Relaxed structures from a DFT study of Sn on Al's site in Al7BN8 (Cm)

They can include metastable forms and reference structures, such as a clean host or a free molecule. Learned potentials proposed many of the starting structures, and made any amorphous part.

A periodic cell (Al41B6N48Sn, charge +1), relaxed in r2SCAN:
96
Lattice="9.7657 0 0.0055 4.8829 -9.1373 0.0027 -0.0177 0 -10.5579" pbc="T T T"
N 12.848 -6.094 -10.538
N 8.016 -3.025 -10.538
Al 9.89 -3.04 -10.536
N 5.346 -7.636 -9.634
Sn 7.396 -7.641 -9.627
N 10.328 -7.592 -9.631
Al 12.235 -7.584 -9.639
Al 2.485 -4.602 -9.637
N 5.491 -4.556 -9.637
N 10.376 -4.579 -9.624
Al 7.367 -4.488 -9.636
Al 2.488 -1.552 -9.646
N 5.496 -1.568 -9.626
Al 7.369 -1.558 -9.631
N 10.378 -1.486 -9.636
Al 4.952 -4.583 -7.855
Al 4.953 -1.52 -7.852
Al 9.842 -1.535 -7.853
Al 4.894 -7.604 -7.816
Al 9.902 -7.624 -7.814
N 12.763 -7.494 -7.788
N 3.039 -4.702 -7.8
Al 9.838 -4.551 -7.849
N 7.92 -4.447 -7.798
N 7.927 -1.654 -7.797
N 3.033 -1.393 -7.801
N 7.974 -7.746 -7.651
N 5.709 -9.131 -7.013
N 5.542 -6.1 -6.995
N 10.59 -6.076 -6.998
B 12.212 -6.083 -6.98
Al 2.5 -3.054 -6.983
N 5.708 -3.053 -7.015
B 7.334 -3.042 -6.991
N 10.428 -3.043 -6.991
N 5.547 -0.02 -6.981
Al 7.38 -0.021 -6.969
Al 7.378 -6.059 -6.932
B 2.449 -0.028 -6.948
N 12.747 -6.095 -5.397
N 7.864 -3.046 -5.405
N 2.976 -0.018 -5.382
Al 4.879 -6.092 -5.271
N 3.14 -3.054 -5.265
Al 5.015 -3.05 -5.259
Al 9.763 -3.046 -5.278
Al 0.131 -0.004 -5.251
Al 4.88 -0.012 -5.268
N 8.024 -0.003 -5.253
N 8.022 -6.085 -5.227
Al 9.898 -6.088 -5.241
Al 12.261 -7.651 -4.366
N 5.502 -7.591 -4.358
Al 7.379 -7.584 -4.361
N 10.378 -7.645 -4.36
N 5.499 -4.596 -4.359
Al 7.376 -4.588 -4.364
Al 2.499 -4.539 -4.372
N 10.385 -4.538 -4.357
Al 2.494 -1.578 -4.369
N 10.382 -1.552 -4.354
N 5.504 -1.507 -4.359
Al 7.382 -1.493 -4.366
Al 4.962 -7.629 -2.584
Al 9.842 -7.605 -2.584
Al 4.961 -4.553 -2.585
Al 9.845 -4.577 -2.585
Al 4.964 -1.547 -2.588
Al 9.845 -1.517 -2.58
N 12.814 -7.747 -2.521
N 7.921 -7.486 -2.511
N 7.923 -4.688 -2.53
N 3.046 -4.448 -2.527
N 3.046 -1.674 -2.536
N 7.931 -1.395 -2.521
B 7.338 -6.065 -1.77
Al 2.502 -0.033 -1.757
N 5.716 -0.005 -1.759
N 5.713 -6.092 -1.733
N 10.436 -6.093 -1.732
Al 12.27 -6.096 -1.72
B 2.461 -3.064 -1.73
N 10.597 -3.05 -1.733
N 5.552 -3.049 -1.712
Al 7.39 -3.038 -1.703
N 0.666 -0.002 -1.711
B 7.338 -0.003 -1.741
N 7.923 -5.979 -0.186
N 2.993 -3.072 -0.127
N 3.2 -0.124 -0.051
N 7.832 -0.002 -0.121
Al 4.96 -6.063 0
Al 9.827 -6.059 -0.013
Al 4.89 -3.054 0
Al 5.088 -0.032 0.002
Al 9.717 -0.031 -0.017

A periodic cell (Al41B6N48Sn, charge -1), relaxed in r2SCAN:
96
Lattice="9.7657 0 0.0055 4.8829 -9.1373 0.0027 -0.0177 0 -10.5579" pbc="T T T"
N 8.019 -9.119 -10.522
Al 9.903 -9.131 -10.527
N 12.86 -6.075 -10.533
Al 4.877 -3.045 -10.544
N 8 -3.05 -10.518
Al 9.872 -3.037 -10.519
N 5.353 -7.63 -9.633
N 10.364 -7.582 -9.623
Al 12.254 -7.577 -9.632
Al 2.48 -4.588 -9.628
Al 7.404 -4.608 -9.605
N 10.37 -4.578 -9.624
N 5.49 -4.548 -9.64
Al 7.363 -1.563 -9.63
Al 2.489 -1.478 -9.618
N 5.482 -1.543 -9.625
N 10.373 -1.485 -9.625
Sn 7.443 -7.361 -9.476
Al 4.972 -4.581 -7.855
Al 9.793 -4.559 -7.851
Al 4.918 -7.616 -7.818
Al 9.834 -7.637 -7.809
N 12.777 -7.485 -7.775
N 3.041 -4.71 -7.789
N 7.92 -1.605 -7.8
N 3.036 -1.457 -7.774
Al 4.945 -1.517 -7.841
Al 9.831 -1.536 -7.841
N 7.898 -4.297 -7.726
N 7.969 -7.96 -7.484
Al 7.416 -6.093 -7.087
Al 12.266 -9.135 -6.958
N 5.548 -6.101 -7
N 10.589 -6.084 -7.003
B 12.213 -6.09 -6.988
Al 2.494 -3.078 -6.966
N 10.422 -3.052 -6.983
N 5.691 -3.031 -7.003
B 7.348 -3.01 -6.984
N 0.806 -0.026 -6.982
N 5.556 -0.023 -6.965
B 2.478 -0.079 -6.877
N 12.751 -6.095 -5.388
N 7.86 -3 -5.391
Al 4.889 -6.093 -5.286
N 8.005 -6.078 -5.297
Al 9.875 -6.087 -5.259
Al 4.999 -3.034 -5.256
Al 9.755 -3.044 -5.271
N 2.971 -0.076 -5.29
Al 4.868 -0.013 -5.257
N 12.897 -9.133 -5.228
N 3.125 -3.054 -5.235
Al 0.121 -0.012 -5.238
N 5.495 -7.591 -4.364
Al 7.377 -7.584 -4.404
N 10.377 -7.636 -4.363
Al 12.256 -7.64 -4.359
N 5.485 -4.586 -4.376
Al 7.365 -4.573 -4.439
Al 2.496 -4.548 -4.363
N 10.388 -4.544 -4.364
Al 2.478 -1.592 -4.306
N 10.365 -1.56 -4.325
N 5.495 -1.502 -4.332
Al 7.374 -1.483 -4.342
Al 4.956 -7.612 -2.589
Al 9.832 -7.589 -2.589
N 7.92 -7.484 -2.582
N 7.918 -4.618 -2.641
Al 9.83 -4.564 -2.595
Al 4.954 -4.539 -2.597
Al 4.951 -1.529 -2.56
Al 9.83 -1.505 -2.554
N 12.805 -7.734 -2.515
N 3.041 -4.428 -2.518
N 3.033 -1.65 -2.477
N 7.917 -1.38 -2.497
B 7.366 -6.017 -1.85
N 5.687 -6.07 -1.776
N 5.543 -9.121 -1.707
Al 7.385 -9.102 -1.697
N 10.583 -9.123 -1.734
B 12.219 -9.135 -1.71
N 10.443 -6.078 -1.743
Al 12.272 -6.08 -1.708
B 2.457 -3.033 -1.695
N 5.544 -3.041 -1.707
Al 7.386 -3.048 -1.696
N 10.585 -3.039 -1.718
N 7.926 -5.915 -0.451
N 2.989 -3.036 -0.103
N 7.848 0 -0.118
Al 4.983 -6.063 -0.008
Al 9.774 -6.059 -0.019
Al 9.745 -0.008 0.003

A periodic cell (Al41B6N48Sn, atomic moments summing to 0.6 μB), relaxed in r2SCAN:
96
Lattice="9.7657 0 0.0055 4.8829 -9.1373 0.0027 -0.0177 0 -10.5579" pbc="T T T"
Al 4.873 -3.05 -10.554
N 3.15 -0.031 -10.554
N 12.854 -6.085 -10.539
N 8.006 -3.043 -10.531
Al 9.88 -3.045 -10.531
Al 5.038 -0.01 -10.543
N 5.343 -7.642 -9.639
N 10.348 -7.584 -9.626
Al 12.251 -7.585 -9.64
Al 2.483 -4.596 -9.637
N 5.489 -4.555 -9.645
Al 7.384 -4.557 -9.634
N 10.373 -4.587 -9.627
N 5.489 -1.555 -9.63
Al 7.366 -1.565 -9.636
Al 2.49 -1.509 -9.634
N 10.376 -1.493 -9.635
Sn 7.415 -7.475 -9.539
Al 4.963 -4.591 -7.861
Al 9.827 -4.555 -7.85
Al 9.839 -1.539 -7.851
Al 4.903 -7.619 -7.824
Al 9.883 -7.648 -7.806
N 12.769 -7.498 -7.784
N 3.04 -4.712 -7.798
N 7.919 -4.388 -7.769
N 7.925 -1.642 -7.803
Al 4.952 -1.53 -7.849
N 3.039 -1.433 -7.788
N 7.991 -7.876 -7.54
N 5.542 -6.11 -7.001
Al 7.393 -6.093 -7.012
N 10.588 -6.087 -7.007
B 12.213 -6.093 -6.986
Al 2.503 -3.07 -6.976
N 5.705 -3.053 -7.015
B 7.347 -3.042 -6.994
N 10.43 -3.048 -6.989
N 0.82 -0.013 -7.002
N 5.561 -0.038 -6.972
Al 7.39 -0.022 -6.967
B 2.473 -0.054 -6.912
N 12.75 -6.102 -5.396
N 7.865 -3.032 -5.404
Al 4.885 -6.1 -5.281
N 8.012 -6.087 -5.267
Al 9.886 -6.094 -5.255
Al 9.762 -3.05 -5.277
Al 5.011 -3.05 -5.262
N 2.977 -0.056 -5.335
Al 4.877 -0.021 -5.263
N 3.137 -3.059 -5.25
Al 0.132 -0.013 -5.248
N 8.024 -0.007 -5.243
Al 12.261 -7.653 -4.367
N 5.5 -7.596 -4.362
Al 7.38 -7.591 -4.384
N 10.38 -7.646 -4.367
N 5.494 -4.598 -4.37
Al 7.372 -4.587 -4.407
Al 2.501 -4.55 -4.371
N 10.39 -4.548 -4.367
Al 7.381 -1.496 -4.358
Al 2.488 -1.589 -4.337
N 10.375 -1.562 -4.342
N 5.502 -1.513 -4.346
Al 4.96 -7.625 -2.587
Al 9.838 -7.603 -2.593
N 7.923 -7.492 -2.553
N 7.921 -4.654 -2.595
Al 4.96 -4.55 -2.594
Al 9.839 -4.573 -2.598
Al 4.956 -1.54 -2.575
Al 9.838 -1.516 -2.571
N 12.809 -7.746 -2.522
N 3.046 -4.439 -2.525
N 3.039 -1.662 -2.505
N 7.923 -1.392 -2.512
N 5.701 -6.083 -1.758
N 10.446 -6.089 -1.751
B 7.359 -6.04 -1.81
N 5.546 -9.136 -1.711
Al 7.386 -9.135 -1.72
N 10.589 -9.135 -1.745
Al 12.276 -6.091 -1.721
B 2.46 -3.051 -1.715
N 5.548 -3.047 -1.712
Al 7.389 -3.047 -1.704
N 10.591 -3.049 -1.729
B 7.337 -0.006 -1.729
N 7.94 -5.935 -0.355
N 2.991 -3.052 -0.114
N 7.84 -0.006 -0.122
Al 4.971 -6.07 -0.007
Al 9.812 -6.062 -0.032
Al 9.732 -0.025 -0.009

A periodic cell (Al41B6N48Sn, charge +1), relaxed in r2SCAN:
96
Lattice="9.7657 0 0.0055 4.8829 -9.1373 0.0027 -0.0177 0 -10.5579" pbc="T T T"
Al 4.868 -3.042 -10.551
N 12.893 -6.101 -10.527
N 8.013 -3.042 -10.53
Al 9.889 -3.049 -10.53
N 3.129 -0.019 -10.549
Al 4.997 -0.016 -10.546
N 5.549 -7.643 -9.772
Al 7.436 -7.644 -9.682
Al 12.183 -7.584 -9.69
N 10.319 -7.59 -9.638
Al 2.487 -4.603 -9.648
N 10.375 -4.595 -9.63
N 5.486 -4.549 -9.63
Al 7.373 -4.531 -9.646
Al 7.365 -1.558 -9.645
Al 2.486 -1.494 -9.644
N 5.489 -1.549 -9.63
N 10.366 -1.489 -9.627
Sn 4.942 -7.615 -7.853
Al 9.834 -4.562 -7.859
Al 4.946 -4.52 -7.858
Al 9.821 -1.594 -7.858
Al 4.946 -1.507 -7.858
N 7.88 -7.741 -7.794
Al 9.817 -7.624 -7.847
N 12.65 -7.488 -7.805
N 3.033 -4.705 -7.798
N 7.923 -4.428 -7.802
N 7.914 -1.644 -7.797
N 3.04 -1.404 -7.796
N 10.388 -9.136 -6.981
Al 7.429 -6.059 -6.962
N 10.56 -6.087 -6.999
B 12.174 -6.064 -6.98
Al 2.499 -3.052 -6.976
N 10.428 -3.07 -6.983
N 5.708 -3.023 -7.006
B 7.334 -3.042 -6.989
B 2.491 -0.039 -6.976
Al 7.327 -0.036 -6.961
N 5.582 -5.971 -6.919
N 0.863 -0.121 -6.948
N 12.742 -6.093 -5.4
N 7.864 -3.044 -5.401
N 2.986 -0.008 -5.391
N 3.139 -3.051 -5.256
Al 9.763 -3.061 -5.27
Al 4.877 -0.002 -5.258
N 8.019 0 -5.261
Al 4.87 -6.059 -5.219
N 8.024 -6.089 -5.237
Al 9.896 -6.093 -5.233
Al 5.015 -3.034 -5.25
Al 0.123 -0.032 -5.203
N 5.497 -7.589 -4.371
Al 7.384 -7.583 -4.361
Al 12.258 -7.649 -4.358
Al 7.385 -4.594 -4.354
Al 2.493 -4.532 -4.358
Al 2.503 -1.568 -4.356
Al 7.38 -1.495 -4.357
N 10.384 -7.642 -4.349
N 5.506 -4.57 -4.341
N 10.385 -4.547 -4.346
N 10.387 -1.575 -4.341
N 5.504 -1.495 -4.349
Al 4.965 -7.626 -2.585
Al 9.845 -7.603 -2.571
Al 9.849 -4.582 -2.57
Al 4.962 -4.539 -2.574
Al 4.966 -1.536 -2.573
Al 9.846 -1.531 -2.572
N 12.815 -7.743 -2.518
N 7.927 -7.487 -2.518
N 7.932 -4.691 -2.516
N 3.048 -4.442 -2.516
N 3.05 -1.658 -2.518
N 7.93 -1.395 -2.517
N 5.715 -6.083 -1.76
B 7.348 -6.083 -1.731
N 10.438 -6.094 -1.711
Al 12.275 -6.091 -1.705
N 10.599 -3.051 -1.722
B 2.462 -3.047 -1.716
N 5.554 -3.041 -1.701
Al 7.393 -3.045 -1.697
N 0.67 -0.009 -1.744
Al 2.51 -0.007 -1.715
N 5.716 0 -1.736
B 7.34 -0.002 -1.729
N 12.746 -9.136 -0.115
N 7.875 -6.076 -0.131
N 2.988 -3.049 -0.115
Al 5.021 -6.063 -0.024
Al 9.765 -6.076 -0.007
Al 9.758 -0.03 -0.043

A periodic cell (Al41B6N48Sn, charge -1), relaxed in r2SCAN:
96
Lattice="9.7657 0 0.0055 4.8829 -9.1373 0.0027 -0.0177 0 -10.5579" pbc="T T T"
Al 5.016 -0.011 -10.553
N 12.902 -6.089 -10.538
N 8.021 -3.042 -10.543
Al 9.898 -3.042 -10.526
N 3.152 -0.021 -10.545
Al 9.74 -0.002 -10.541
N 5.619 -7.597 -9.812
Al 7.464 -7.638 -9.662
N 10.329 -7.584 -9.663
Al 12.205 -7.572 -9.654
Al 2.485 -4.593 -9.64
N 10.37 -4.592 -9.63
N 5.48 -4.538 -9.642
Al 7.364 -4.533 -9.649
Al 2.504 -1.491 -9.627
N 5.515 -1.546 -9.648
Al 7.399 -1.545 -9.635
N 10.394 -1.505 -9.633
Sn 4.765 -7.884 -7.948
Al 4.916 -4.599 -7.861
Al 9.782 -4.517 -7.856
Al 5.003 -1.529 -7.859
Al 9.763 -1.47 -7.856
N 7.957 -7.76 -7.795
Al 9.885 -7.608 -7.842
N 12.477 -7.257 -7.77
N 3.001 -4.632 -7.802
N 7.882 -4.488 -7.81
N 7.848 -1.789 -7.77
N 3.11 -1.414 -7.8
Al 12.326 -9.135 -7.067
N 5.512 -6.131 -7.009
Al 7.372 -6.138 -6.991
N 10.475 -6.007 -6.977
B 12.089 -5.997 -7.001
N 5.679 -3.089 -7.01
B 7.306 -3.089 -7.015
Al 2.477 -3.007 -6.987
N 10.396 -3.014 -7.007
N 5.58 -0.01 -7.001
N 1.039 -0.168 -6.866
B 2.56 -0.065 -6.945
N 12.725 -6.056 -5.381
N 7.863 -3.072 -5.394
N 12.931 -9.134 -5.287
Al 4.86 -6.1 -5.283
N 3.125 -3.037 -5.254
Al 5.001 -3.05 -5.266
Al 9.761 -3.045 -5.284
N 3.073 -0.008 -5.342
Al 4.943 -0.001 -5.278
N 7.988 -6.099 -5.246
Al 9.857 -6.075 -5.234
Al 0.164 -0.03 -5.224
N 5.507 -7.595 -4.357
Al 7.393 -7.597 -4.36
N 10.399 -7.625 -4.36
Al 12.276 -7.633 -4.394
N 5.488 -4.598 -4.37
Al 7.368 -4.603 -4.368
Al 2.487 -4.525 -4.363
Al 2.513 -1.553 -4.354
N 5.525 -1.511 -4.363
Al 7.401 -1.501 -4.396
N 10.373 -4.534 -4.344
N 10.394 -1.571 -4.322
Al 4.966 -7.629 -2.581
Al 9.852 -7.601 -2.585
Al 9.845 -4.571 -2.575
Al 4.96 -4.546 -2.597
Al 4.971 -1.532 -2.591
Al 9.845 -1.52 -2.563
N 12.815 -7.734 -2.542
N 7.933 -7.489 -2.515
N 7.929 -4.692 -2.526
N 3.047 -4.433 -2.52
N 3.055 -1.651 -2.515
N 7.932 -1.402 -2.542
N 10.596 -9.135 -1.756
N 5.719 -6.073 -1.773
B 12.229 -9.136 -1.734
B 7.355 -6.08 -1.726
N 10.443 -6.086 -1.725
Al 12.283 -6.091 -1.713
B 2.471 -3.044 -1.711
N 5.554 -3.043 -1.721
Al 7.395 -3.04 -1.71
N 10.602 -3.048 -1.723
N 0.664 -0.008 -1.72
Al 2.506 -0.004 -1.696
N 12.735 -9.127 -0.176
N 7.896 -6.063 -0.143
N 2.999 -3.046 -0.123
Al 5.036 -6.06 -0.027
Al 9.777 -6.072 -0.012
Al 4.896 -3.036 -0.001

A periodic cell (Al41B6N48Sn, charge -3), relaxed in r2SCAN:
96
Lattice="9.7657 0 0.0055 4.8829 -9.1373 0.0027 -0.0177 0 -10.5579" pbc="T T T"
Al 4.854 -3.05 -10.552
Al 14.619 -9.132 -10.534
N 7.99 -3.057 -10.514
Al 9.869 -3.025 -10.505
N 3.106 -0.01 -10.513
Al 4.969 -0.031 -10.537
N 5.579 -7.597 -9.755
Al 12.163 -7.54 -9.752
N 10.294 -7.589 -9.697
Al 2.479 -4.585 -9.695
Al 7.442 -7.624 -9.628
N 10.358 -4.585 -9.636
N 5.472 -4.548 -9.622
Al 7.351 -4.549 -9.627
N 5.487 -1.56 -9.625
Al 7.365 -1.572 -9.603
Al 2.484 -1.479 -9.579
N 10.37 -1.491 -9.597
Sn 4.763 -7.869 -7.867
Al 9.896 -7.602 -7.859
N 12.426 -7.273 -7.912
N 2.997 -4.617 -7.868
Al 9.777 -4.516 -7.857
N 7.968 -7.733 -7.789
Al 4.904 -4.606 -7.841
N 7.874 -4.476 -7.79
N 7.842 -1.768 -7.754
Al 5.007 -1.527 -7.83
N 3.122 -1.426 -7.76
Al 9.765 -1.444 -7.809
B 12.092 -6.014 -7.081
Al 12.346 -9.092 -7.03
N 5.504 -6.122 -6.952
Al 7.371 -6.136 -6.958
N 10.454 -6.008 -7.006
N 5.679 -3.085 -6.991
B 7.306 -3.078 -6.99
Al 2.48 -3.04 -6.964
N 10.394 -3.019 -6.997
N 5.591 0.001 -6.99
B 2.577 -0.126 -6.874
N 1.089 -0.212 -6.812
N 12.677 -6.061 -5.609
N 7.879 -3.059 -5.376
Al 9.784 -3.057 -5.259
N 3.112 -0.024 -5.312
Al 9.866 -9.125 -5.247
N 12.919 -9.099 -5.232
Al 4.788 -6.103 -5.19
N 8.011 -6.101 -5.226
Al 9.893 -6.077 -5.234
N 3.121 -3.077 -5.225
Al 4.997 -3.051 -5.242
Al 0.159 -0.032 -5.203
N 5.514 -4.576 -4.364
Al 7.404 -1.485 -4.357
N 5.541 -7.623 -4.349
Al 7.412 -7.603 -4.336
N 10.427 -7.614 -4.341
Al 12.342 -7.504 -4.293
Al 2.554 -4.659 -4.293
Al 7.378 -4.604 -4.347
N 10.398 -4.543 -4.334
Al 2.512 -1.575 -4.326
N 10.387 -1.576 -4.294
N 5.527 -1.514 -4.34
Al 4.855 -7.555 -2.603
Al 9.891 -7.612 -2.565
Al 4.85 -4.629 -2.616
Al 9.881 -4.557 -2.562
Al 4.945 -1.563 -2.568
N 7.96 -7.479 -2.49
N 7.951 -4.703 -2.507
N 3.034 -1.577 -2.492
N 7.913 -1.472 -2.5
Al 9.818 -1.494 -2.537
N 12.74 -7.958 -2.413
N 2.975 -4.218 -2.421
Al 12.362 -6.083 -1.908
N 5.515 -9.096 -1.714
Al 7.358 -9.094 -1.681
N 5.762 -6.078 -1.738
B 7.364 -6.084 -1.718
N 10.476 -6.082 -1.732
N 5.521 -3.095 -1.717
Al 7.365 -3.092 -1.693
B 2.449 -2.967 -1.679
N 10.56 -2.999 -1.686
N 5.677 -0.051 -1.715
B 7.323 -0.073 -1.689
N 7.898 -6.065 -0.116
N 12.912 -6.07 -0.068
N 2.98 -2.992 -0.074
N 7.847 -0.034 -0.074
Al 5.021 -6.065 -0.024
Al 9.779 -6.064 -0.035

A periodic cell (Al41B6N48Sn, charge -2, atomic moments summing to 0.4 μB), relaxed in r2SCAN:
96
Lattice="9.7657 0 0.0055 4.8829 -9.1373 0.0027 -0.0177 0 -10.5579" pbc="T T T"
Al 4.862 -3.045 -10.55
Al 14.62 -9.135 -10.531
N 8.001 -3.053 -10.522
Al 9.88 -3.033 -10.507
N 3.124 -0.013 -10.521
Al 4.986 -0.022 -10.537
N 5.593 -7.598 -9.771
N 10.307 -7.586 -9.675
Al 12.177 -7.548 -9.7
Al 2.48 -4.588 -9.66
Al 7.449 -7.629 -9.636
N 10.362 -4.588 -9.626
N 5.472 -4.543 -9.622
Al 7.354 -4.542 -9.63
N 5.495 -1.555 -9.631
Al 7.375 -1.564 -9.615
Al 2.49 -1.483 -9.596
N 10.378 -1.496 -9.608
Sn 4.767 -7.879 -7.893
N 7.962 -7.738 -7.788
Al 9.886 -7.603 -7.844
N 12.446 -7.268 -7.842
N 2.996 -4.626 -7.827
Al 4.907 -4.604 -7.84
N 7.873 -4.479 -7.791
Al 9.776 -4.518 -7.85
N 7.84 -1.776 -7.759
Al 5.003 -1.526 -7.838
Al 9.76 -1.455 -7.825
N 3.113 -1.42 -7.771
Al 12.334 -9.114 -7.041
N 5.504 -6.126 -6.965
Al 7.369 -6.136 -6.967
N 10.463 -6.008 -6.984
B 12.088 -6.01 -7.035
N 5.676 -3.086 -6.994
B 7.302 -3.084 -6.999
Al 2.474 -3.023 -6.97
N 10.391 -3.017 -6.995
N 5.583 -0.003 -6.988
B 2.566 -0.109 -6.893
N 1.068 -0.198 -6.827
N 12.695 -6.06 -5.496
N 7.869 -3.065 -5.378
Al 9.845 -9.132 -5.254
N 12.923 -9.118 -5.253
Al 9.77 -3.052 -5.265
N 3.093 -0.017 -5.32
Al 4.823 -6.1 -5.22
N 7.997 -6.101 -5.227
Al 9.872 -6.076 -5.227
N 3.119 -3.054 -5.234
Al 4.996 -3.048 -5.249
Al 0.16 -0.035 -5.207
N 5.501 -4.581 -4.361
Al 7.371 -4.603 -4.351
Al 7.4 -1.495 -4.368
N 5.522 -7.614 -4.347
Al 7.4 -7.6 -4.34
N 10.413 -7.619 -4.342
Al 12.307 -7.579 -4.34
Al 2.518 -4.582 -4.327
N 10.386 -4.539 -4.332
Al 2.509 -1.562 -4.331
N 10.386 -1.576 -4.299
N 5.523 -1.512 -4.343
Al 4.903 -7.582 -2.586
Al 9.869 -7.608 -2.566
Al 4.897 -4.599 -2.601
Al 9.861 -4.563 -2.561
Al 4.954 -1.55 -2.571
N 12.765 -7.871 -2.462
N 7.946 -7.483 -2.496
N 7.94 -4.7 -2.51
N 3 -4.304 -2.459
N 3.04 -1.609 -2.496
Al 9.827 -1.505 -2.541
N 7.917 -1.441 -2.511
Al 12.33 -6.086 -1.807
N 5.525 -9.114 -1.712
Al 7.368 -9.114 -1.679
N 5.745 -6.076 -1.741
B 7.363 -6.08 -1.712
N 10.465 -6.084 -1.725
N 5.531 -3.077 -1.716
Al 7.374 -3.07 -1.694
B 2.454 -3.004 -1.689
N 10.574 -3.021 -1.697
N 5.689 -0.027 -1.727
B 7.33 -0.037 -1.704
N 7.899 -6.064 -0.123
N 2.984 -3.017 -0.089
N 7.846 -0.012 -0.108
Al 5.027 -6.063 -0.014
Al 9.779 -6.067 -0.019
N 12.913 -6.076 -0.022

A periodic cell (Al41B6N48Sn, atomic moments summing to 0.6 μB), relaxed in r2SCAN:
96
Lattice="9.7657 0 0.0055 4.8829 -9.1373 0.0027 -0.0177 0 -10.5579" pbc="T T T"
Al 4.87 -3.037 -10.553
N 12.895 -6.088 -10.533
N 8.017 -3.042 -10.533
Al 9.894 -3.044 -10.523
N 3.14 -0.018 -10.542
Al 5.004 -0.012 -10.545
N 5.586 -7.611 -9.788
Al 7.449 -7.638 -9.667
Al 12.184 -7.566 -9.678
N 10.318 -7.583 -9.65
Al 2.485 -4.594 -9.641
N 10.371 -4.593 -9.625
N 5.481 -4.54 -9.634
Al 7.366 -4.532 -9.644
Al 7.379 -1.555 -9.64
Al 2.496 -1.492 -9.631
N 5.501 -1.546 -9.636
N 10.381 -1.496 -9.625
Sn 4.843 -7.778 -7.895
Al 4.93 -4.569 -7.856
Al 9.804 -4.539 -7.853
Al 4.976 -1.521 -7.854
N 7.924 -7.753 -7.792
Al 9.849 -7.617 -7.841
N 12.535 -7.362 -7.792
N 3.014 -4.67 -7.797
N 7.898 -4.458 -7.802
N 7.878 -1.712 -7.782
Al 9.795 -1.522 -7.849
N 3.08 -1.413 -7.794
N 5.541 -6.074 -6.977
Al 7.396 -6.105 -6.977
N 10.516 -6.045 -6.987
B 12.133 -6.036 -6.991
N 5.692 -3.06 -7.007
B 7.318 -3.064 -6.998
Al 2.486 -3.032 -6.978
N 10.409 -3.039 -6.994
N 5.544 -0.006 -6.988
Al 7.386 -0.01 -7.007
N 0.976 -0.155 -6.885
B 2.535 -0.06 -6.948
N 12.733 -6.077 -5.391
N 7.863 -3.057 -5.395
N 3.038 -0.011 -5.358
N 12.918 -9.136 -5.267
Al 4.867 -6.086 -5.257
Al 9.762 -3.051 -5.274
N 3.132 -3.044 -5.251
Al 5.008 -3.044 -5.255
Al 4.914 -0.002 -5.262
N 8.004 -6.095 -5.241
Al 9.875 -6.083 -5.234
Al 0.146 -0.031 -5.205
N 5.502 -7.592 -4.356
Al 7.389 -7.591 -4.358
Al 12.267 -7.639 -4.371
N 5.494 -4.59 -4.357
Al 7.374 -4.599 -4.362
Al 2.489 -4.531 -4.362
Al 2.507 -1.561 -4.35
N 5.516 -1.505 -4.352
Al 7.391 -1.498 -4.371
N 10.392 -7.632 -4.35
N 10.377 -4.54 -4.343
N 10.389 -1.574 -4.323
Al 4.963 -7.626 -2.576
Al 9.847 -7.601 -2.574
Al 9.844 -4.574 -2.571
Al 4.958 -4.543 -2.586
Al 4.967 -1.533 -2.578
Al 9.844 -1.524 -2.561
N 12.812 -7.739 -2.524
N 7.928 -7.488 -2.514
N 7.928 -4.69 -2.521
N 3.045 -4.436 -2.519
N 3.05 -1.653 -2.513
N 7.929 -1.396 -2.521
N 5.715 -6.075 -1.764
N 10.597 -9.134 -1.739
B 7.349 -6.079 -1.726
N 10.438 -6.087 -1.715
Al 12.278 -6.087 -1.709
B 2.464 -3.045 -1.711
N 5.552 -3.042 -1.709
Al 7.392 -3.043 -1.7
N 10.598 -3.048 -1.719
N 0.665 -0.007 -1.724
Al 2.506 -0.004 -1.7
B 7.342 0 -1.724
N 12.742 -9.127 -0.126
N 7.883 -6.068 -0.135
N 2.992 -3.046 -0.115
Al 5.028 -6.058 -0.023
Al 9.766 -6.07 -0.007
Al 9.763 -0.01 -0.003
